Relaxed point defects in TiSi (Cmcm)

Each is one defect in a periodic cell, named by the atoms that it adds and removes. Nearby atoms may have rearranged, and its site needn't be the most stable one. Unless it was free, the lattice is the bulk crystal's, which may come from another functional.

One Ti vacancy (Si24Ti23), relaxed in r2SCAN:
47
Lattice="0 9.3575 0 5.2642 -4.6788 -7.1869 -5.2642 4.6788 -7.1869" pbc="T T T"
Si 0 3.815 -13.475
Si 1.662 0.799 -11.728
Ti -1.768 3.35 -11.659
Ti 1.768 3.35 -11.659
Si 0 5.436 -11.699
Ti 0 7.994 -11.661
Si -1.662 10.157 -11.728
Si 1.767 -0.753 -9.9
Ti 0 1.345 -9.873
Si 0 3.894 -9.878
Ti -1.755 6.022 -9.886
Ti 1.755 6.022 -9.886
Si -1.767 8.604 -9.9
Ti 3.496 -1.329 -8.105
Si 1.76 0.771 -8.081
Ti -1.757 3.331 -8.068
Ti 1.757 3.331 -8.068
Si 0 5.457 -8.09
Ti -3.496 8.029 -8.105
Ti 0 8.019 -8.1
Si -1.76 10.129 -8.081
Si -3.602 5.478 -8.036
Si 3.602 5.478 -8.036
Si 1.759 -0.794 -6.289
Ti 0 1.35 -6.289
Ti 3.511 1.34 -6.289
Si -3.545 3.9 -6.289
Si 0 3.908 -6.289
Si 3.545 3.9 -6.289
Ti -1.752 6.017 -6.289
Ti 1.752 6.017 -6.289
Si -1.759 8.563 -6.289
Ti -3.511 10.698 -6.289
Si 1.76 0.771 -4.497
Ti -1.757 3.331 -4.509
Ti 1.757 3.331 -4.509
Si 0 5.457 -4.487
Ti 0 8.019 -4.477
Si -1.76 10.129 -4.497
Si 1.767 -0.753 -2.677
Ti 0 1.345 -2.704
Si 0 3.894 -2.699
Ti -1.755 6.022 -2.691
Ti 1.755 6.022 -2.691
Si -1.767 8.604 -2.677
Si 0 5.436 -0.878
Ti 0 7.994 -0.916

One Si vacancy (Si23Ti24, net moment 1.4 μB), relaxed in r2SCAN:
47
Lattice="0 9.3575 0 5.2642 -4.6788 -7.1869 -5.2642 4.6788 -7.1869" pbc="T T T"
Ti 0 1.366 -13.475
Si 0 5.326 -11.788
Si 1.747 0.777 -11.675
Ti 0 7.974 -11.677
Si -1.747 10.134 -11.675
Ti -1.769 3.329 -11.648
Ti 1.769 3.329 -11.648
Si 1.747 -0.778 -9.885
Ti 0 1.361 -9.886
Si 0 3.914 -9.894
Ti -1.743 6.027 -9.897
Ti 1.743 6.027 -9.897
Si -1.747 8.579 -9.885
Ti 3.495 -1.35 -8.116
Si 1.748 0.774 -8.092
Ti -1.758 3.331 -8.081
Ti 1.758 3.331 -8.081
Si -3.517 5.456 -8.089
Si 0 5.462 -8.085
Si 3.517 5.456 -8.089
Ti -3.495 8.008 -8.116
Ti 0 8.018 -8.069
Si -1.748 10.131 -8.092
Si 1.805 -0.773 -6.289
Ti 0 1.345 -6.289
Ti 3.483 1.373 -6.289
Si -3.524 3.916 -6.289
Si 0 3.905 -6.289
Si 3.524 3.916 -6.289
Ti -1.764 6.032 -6.289
Ti 1.764 6.032 -6.289
Si -1.805 8.585 -6.289
Ti -3.483 10.73 -6.289
Si 1.748 0.774 -4.485
Ti -1.758 3.331 -4.496
Ti 1.758 3.331 -4.496
Si 0 5.462 -4.492
Ti 0 8.018 -4.508
Si -1.748 10.131 -4.485
Si 1.747 -0.778 -2.692
Ti 0 1.361 -2.691
Si 0 3.914 -2.683
Ti -1.743 6.027 -2.68
Ti 1.743 6.027 -2.68
Si -1.747 8.579 -2.692
Ti 0 7.974 -0.9
Si 0 5.326 -0.789
